Relaxed structures from a DFT study of CHF3 adsorbed on bare TiN(100)

They can include metastable forms and reference structures, such as a clean host or a free molecule. Learned potentials proposed many of the starting structures, and made any amorphous part.

A slab (CF3HN52Ti52), relaxed in r2SCAN+rVV10 with the first 52 atoms held:
109
Lattice="10.77 0 0 0 10.77 0 0 0 23" pbc="T T F"
N 0 0 5
Ti 2.071 0.414 5
N 4.142 0.828 5
Ti 6.213 1.243 5
N 8.285 1.657 5
Ti 10.356 2.071 5
N 1.657 2.485 5
Ti 3.728 2.9 5
N 5.799 3.314 5
Ti 7.87 3.728 5
N 9.941 4.142 5
Ti 1.243 4.557 5
N 3.314 4.971 5
Ti 5.385 5.385 5
N 7.456 5.799 5
Ti 9.527 6.213 5
N 0.828 6.628 5
Ti 2.9 7.042 5
N 4.971 7.456 5
Ti 7.042 7.87 5
N 9.113 8.285 5
Ti 0.414 8.699 5
N 2.485 9.113 5
Ti 4.557 9.527 5
N 6.628 9.941 5
Ti 8.699 10.356 5
Ti 0 0 7.112
N 2.071 0.414 7.112
Ti 4.142 0.828 7.112
N 6.213 1.243 7.112
Ti 8.285 1.657 7.112
N 10.356 2.071 7.112
Ti 1.657 2.485 7.112
N 3.728 2.9 7.112
Ti 5.799 3.314 7.112
N 7.87 3.728 7.112
Ti 9.941 4.142 7.112
N 1.243 4.557 7.112
Ti 3.314 4.971 7.112
N 5.385 5.385 7.112
Ti 7.456 5.799 7.112
N 9.527 6.213 7.112
Ti 0.828 6.628 7.112
N 2.9 7.042 7.112
Ti 4.971 7.456 7.112
N 7.042 7.87 7.112
Ti 9.113 8.285 7.112
N 0.414 8.699 7.112
Ti 2.485 9.113 7.112
N 4.557 9.527 7.112
Ti 6.628 9.941 7.112
N 8.699 10.356 7.112
N -0.001 0 9.239
Ti 2.072 0.415 9.22
N 4.142 0.828 9.239
Ti 6.214 1.237 9.225
N 8.284 1.656 9.24
Ti 10.356 2.071 9.221
N 1.657 2.486 9.239
Ti 3.728 2.901 9.22
N 5.799 3.313 9.24
Ti 7.87 3.726 9.22
N 9.941 4.142 9.239
Ti 1.244 4.557 9.221
N 3.314 4.972 9.24
Ti 5.384 5.39 9.224
N 7.455 5.799 9.238
Ti 9.527 6.213 9.22
N 0.83 6.628 9.239
Ti 2.904 7.043 9.226
N 4.97 7.456 9.238
Ti 7.037 7.874 9.232
N 9.112 8.284 9.238
Ti 0.414 8.699 9.218
N 2.486 9.114 9.239
Ti 4.561 9.524 9.223
N 6.628 9.942 9.237
Ti 8.694 10.355 9.225
Ti 0 0.001 11.229
Ti 4.14 0.83 11.228
Ti 8.285 1.657 11.231
Ti 1.657 2.485 11.23
Ti 5.798 3.312 11.23
Ti 9.943 4.143 11.229
Ti 3.315 4.97 11.231
Ti 7.457 5.79 11.224
Ti 0.83 6.627 11.23
Ti 4.966 7.457 11.245
Ti 9.122 8.285 11.224
Ti 2.482 9.114 11.227
Ti 6.625 9.946 11.245
N 2.07 0.415 11.382
N 6.212 1.244 11.384
N 10.356 2.071 11.383
N 3.727 2.9 11.382
N 7.871 3.727 11.383
N 1.243 4.556 11.383
N 5.387 5.382 11.386
N 9.529 6.212 11.387
N 2.898 7.043 11.384
N 7.046 7.868 11.387
N 0.414 8.699 11.383
N 4.55 9.531 11.36
N 8.702 10.355 11.385
F 5.163 7.81 13.844
F 6.377 9.629 13.842
H 7.167 7.787 13.962
C 6.308 8.361 14.306
F 6.225 8.417 15.63

A slab (CF3HN52Ti52), relaxed in r2SCAN+rVV10 with the first 52 atoms held:
109
Lattice="10.77 0 0 0 10.77 0 0 0 23" pbc="T T F"
N 0 0 5
Ti 2.071 0.414 5
N 4.142 0.828 5
Ti 6.213 1.243 5
N 8.285 1.657 5
Ti 10.356 2.071 5
N 1.657 2.485 5
Ti 3.728 2.9 5
N 5.799 3.314 5
Ti 7.87 3.728 5
N 9.941 4.142 5
Ti 1.243 4.557 5
N 3.314 4.971 5
Ti 5.385 5.385 5
N 7.456 5.799 5
Ti 9.527 6.213 5
N 0.828 6.628 5
Ti 2.9 7.042 5
N 4.971 7.456 5
Ti 7.042 7.87 5
N 9.113 8.285 5
Ti 0.414 8.699 5
N 2.485 9.113 5
Ti 4.557 9.527 5
N 6.628 9.941 5
Ti 8.699 10.356 5
Ti 0 0 7.112
N 2.071 0.414 7.112
Ti 4.142 0.828 7.112
N 6.213 1.243 7.112
Ti 8.285 1.657 7.112
N 10.356 2.071 7.112
Ti 1.657 2.485 7.112
N 3.728 2.9 7.112
Ti 5.799 3.314 7.112
N 7.87 3.728 7.112
Ti 9.941 4.142 7.112
N 1.243 4.557 7.112
Ti 3.314 4.971 7.112
N 5.385 5.385 7.112
Ti 7.456 5.799 7.112
N 9.527 6.213 7.112
Ti 0.828 6.628 7.112
N 2.9 7.042 7.112
Ti 4.971 7.456 7.112
N 7.042 7.87 7.112
Ti 9.113 8.285 7.112
N 0.414 8.699 7.112
Ti 2.485 9.113 7.112
N 4.557 9.527 7.112
Ti 6.628 9.941 7.112
N 8.699 10.356 7.112
N -0.001 -0.001 9.24
Ti 2.071 0.414 9.221
N 4.143 0.829 9.239
Ti 6.213 1.244 9.22
N 8.284 1.656 9.24
Ti 10.355 2.069 9.22
N 1.657 2.485 9.239
Ti 3.729 2.9 9.221
N 5.8 3.315 9.24
Ti 7.869 3.733 9.224
N 9.941 4.143 9.238
Ti 1.243 4.556 9.22
N 3.315 4.971 9.239
Ti 5.39 5.386 9.226
N 7.456 5.799 9.238
Ti 9.522 6.217 9.232
N 0.827 6.627 9.238
Ti 2.9 7.042 9.218
N 4.972 7.457 9.239
Ti 7.046 7.867 9.223
N 9.113 8.285 9.237
Ti 0.41 8.698 9.225
N 2.485 9.113 9.239
Ti 4.557 9.528 9.22
N 6.628 9.941 9.239
Ti 8.699 10.35 9.225
Ti 0 0 11.231
Ti 4.143 0.828 11.23
Ti 8.284 1.655 11.23
Ti 1.659 2.486 11.229
Ti 5.8 3.313 11.231
Ti 9.943 4.133 11.224
Ti 3.316 4.97 11.23
Ti 7.451 5.801 11.245
Ti 0.838 6.628 11.224
Ti 4.968 7.457 11.227
Ti 9.111 8.289 11.245
Ti 2.485 9.114 11.229
Ti 6.626 9.943 11.228
N 2.072 0.414 11.383
N 6.213 1.243 11.382
N 10.357 2.071 11.383
N 3.728 2.899 11.383
N 7.872 3.726 11.386
N 1.244 4.556 11.387
N 5.383 5.386 11.384
N 9.531 6.211 11.387
N 2.899 7.042 11.383
N 7.036 7.874 11.36
N 0.417 8.698 11.385
N 4.556 9.528 11.382
N 8.697 10.357 11.384
F 8.868 7.98 13.837
F 7.655 6.161 13.852
H 9.66 6.14 13.963
C 8.801 6.714 14.307
F 8.724 6.778 15.632

A slab (CF3HN52Ti52), relaxed in rev-vdW-DF2 with the first 52 atoms held:
109
Lattice="10.7851 0 0 0 10.7851 0 0 0 23.0322" pbc="T T F"
N 0 0 5.007
Ti 2.074 0.415 5.007
N 4.148 0.829 5.007
Ti 6.222 1.245 5.007
N 8.297 1.659 5.007
Ti 10.37 2.074 5.007
N 1.659 2.489 5.007
Ti 3.733 2.904 5.007
N 5.807 3.319 5.007
Ti 7.881 3.733 5.007
N 9.955 4.148 5.007
Ti 1.245 4.563 5.007
N 3.319 4.978 5.007
Ti 5.393 5.393 5.007
N 7.466 5.807 5.007
Ti 9.54 6.222 5.007
N 0.829 6.637 5.007
Ti 2.904 7.052 5.007
N 4.978 7.466 5.007
Ti 7.052 7.881 5.007
N 9.126 8.297 5.007
Ti 0.415 8.711 5.007
N 2.489 9.126 5.007
Ti 4.563 9.54 5.007
N 6.637 9.955 5.007
Ti 8.711 10.37 5.007
Ti 0 0 7.122
N 2.074 0.415 7.122
Ti 4.148 0.829 7.122
N 6.222 1.245 7.122
Ti 8.297 1.659 7.122
N 10.37 2.074 7.122
Ti 1.659 2.489 7.122
N 3.733 2.904 7.122
Ti 5.807 3.319 7.122
N 7.881 3.733 7.122
Ti 9.955 4.148 7.122
N 1.245 4.563 7.122
Ti 3.319 4.978 7.122
N 5.393 5.393 7.122
Ti 7.466 5.807 7.122
N 9.54 6.222 7.122
Ti 0.829 6.637 7.122
N 2.904 7.052 7.122
Ti 4.978 7.466 7.122
N 7.052 7.881 7.122
Ti 9.126 8.297 7.122
N 0.415 8.711 7.122
Ti 2.489 9.126 7.122
N 4.563 9.54 7.122
Ti 6.637 9.955 7.122
N 8.711 10.37 7.122
Ti 2.075 0.416 9.229
Ti 6.222 1.24 9.233
Ti 10.371 2.074 9.23
Ti 3.733 2.905 9.229
Ti 7.881 3.731 9.229
Ti 1.245 4.563 9.23
Ti 5.391 5.396 9.233
Ti 9.541 6.221 9.229
Ti 2.907 7.052 9.234
Ti 7.048 7.884 9.241
Ti 0.415 8.711 9.228
Ti 4.566 9.538 9.232
Ti 8.708 10.37 9.233
N -0.001 0 9.253
N 4.148 0.829 9.252
N 8.296 1.659 9.253
N 1.66 2.489 9.252
N 5.807 3.318 9.254
N 9.955 4.148 9.252
N 3.319 4.978 9.253
N 7.466 5.807 9.252
N 0.831 6.637 9.253
N 4.977 7.467 9.25
N 9.125 8.296 9.252
N 2.49 9.126 9.252
N 6.637 9.956 9.25
Ti 0 0.001 11.244
Ti 4.146 0.831 11.243
Ti 8.296 1.66 11.245
Ti 1.659 2.489 11.244
Ti 5.806 3.317 11.245
Ti 9.957 4.148 11.244
Ti 3.319 4.977 11.245
Ti 7.468 5.799 11.24
Ti 0.831 6.637 11.245
Ti 9.134 8.297 11.239
Ti 2.486 9.127 11.243
Ti 4.973 7.467 11.255
Ti 6.635 9.96 11.255
N 2.074 0.415 11.396
N 6.221 1.245 11.397
N 10.371 2.074 11.396
N 3.733 2.904 11.396
N 7.882 3.733 11.397
N 1.245 4.563 11.396
N 5.394 5.391 11.398
N 9.542 6.221 11.4
N 2.902 7.052 11.396
N 7.055 7.88 11.405
N 0.414 8.711 11.397
N 4.558 9.544 11.378
N 8.713 10.37 11.398
F 5.163 7.816 13.985
H 7.184 7.791 14.017
F 6.385 9.648 13.987
C 6.334 8.358 14.419
F 6.314 8.37 15.759

A slab (CF3HN52Ti52), relaxed in vdW-DF2 with the first 52 atoms held:
109
Lattice="11.0371 0 0 0 11.0371 0 0 0 23.5704" pbc="T T F"
N 0 0 5.124
Ti 2.122 0.424 5.124
N 4.245 0.849 5.124
Ti 6.367 1.274 5.124
N 8.491 1.698 5.124
Ti 10.613 2.122 5.124
N 1.698 2.547 5.124
Ti 3.821 2.972 5.124
N 5.943 3.396 5.124
Ti 8.065 3.821 5.124
N 10.188 4.245 5.124
Ti 1.274 4.67 5.124
N 3.396 5.094 5.124
Ti 5.519 5.519 5.124
N 7.641 5.943 5.124
Ti 9.763 6.367 5.124
N 0.849 6.792 5.124
Ti 2.972 7.217 5.124
N 5.094 7.641 5.124
Ti 7.217 8.065 5.124
N 9.339 8.491 5.124
Ti 0.424 8.915 5.124
N 2.547 9.339 5.124
Ti 4.67 9.763 5.124
N 6.792 10.188 5.124
Ti 8.915 10.613 5.124
Ti 0 0 7.288
N 2.122 0.424 7.288
Ti 4.245 0.849 7.288
N 6.367 1.274 7.288
Ti 8.491 1.698 7.288
N 10.613 2.122 7.288
Ti 1.698 2.547 7.288
N 3.821 2.972 7.288
Ti 5.943 3.396 7.288
N 8.065 3.821 7.288
Ti 10.188 4.245 7.288
N 1.274 4.67 7.288
Ti 3.396 5.094 7.288
N 5.519 5.519 7.288
Ti 7.641 5.943 7.288
N 9.763 6.367 7.288
Ti 0.849 6.792 7.288
N 2.972 7.217 7.288
Ti 5.094 7.641 7.288
N 7.217 8.065 7.288
Ti 9.339 8.491 7.288
N 0.424 8.915 7.288
Ti 2.547 9.339 7.288
N 4.67 9.763 7.288
Ti 6.792 10.188 7.288
N 8.915 10.613 7.288
Ti 2.123 0.425 9.447
Ti 10.613 2.123 9.448
Ti 3.821 2.973 9.447
Ti 8.065 3.818 9.447
Ti 1.274 4.669 9.448
Ti 9.763 6.367 9.447
Ti 0.425 8.915 9.445
N -0.001 0 9.48
N 4.245 0.849 9.479
Ti 6.368 1.268 9.452
N 8.49 1.698 9.48
N 1.698 2.547 9.479
N 5.943 3.396 9.481
N 10.188 4.245 9.479
N 3.396 5.094 9.48
Ti 5.517 5.523 9.451
N 7.641 5.943 9.48
N 0.85 6.792 9.48
Ti 2.976 7.217 9.453
N 5.094 7.641 9.476
Ti 7.212 8.069 9.461
N 9.338 8.49 9.48
N 2.547 9.339 9.479
Ti 4.674 9.76 9.453
N 6.792 10.188 9.476
Ti 8.911 10.613 9.452
Ti -0.001 0.001 11.515
Ti 4.242 0.85 11.513
Ti 8.491 1.7 11.516
Ti 1.698 2.546 11.515
Ti 5.942 3.394 11.516
Ti 10.19 4.246 11.515
Ti 3.397 5.092 11.516
Ti 7.643 5.934 11.511
Ti 0.851 6.791 11.515
Ti 5.087 7.641 11.524
Ti 9.348 8.49 11.511
Ti 2.543 9.341 11.513
Ti 6.791 10.195 11.524
N 4.665 9.766 11.635
N 2.122 0.425 11.652
N 6.366 1.274 11.653
N 10.613 2.123 11.652
N 3.82 2.972 11.652
N 8.066 3.821 11.653
N 1.274 4.669 11.652
N 5.52 5.516 11.654
N 9.765 6.367 11.655
N 2.97 7.217 11.652
N 7.219 8.064 11.664
N 0.424 8.914 11.652
N 8.917 10.613 11.654
F 5.294 8.007 14.354
H 7.321 7.995 14.423
F 6.53 9.862 14.356
C 6.474 8.559 14.803
F 6.44 8.58 16.159
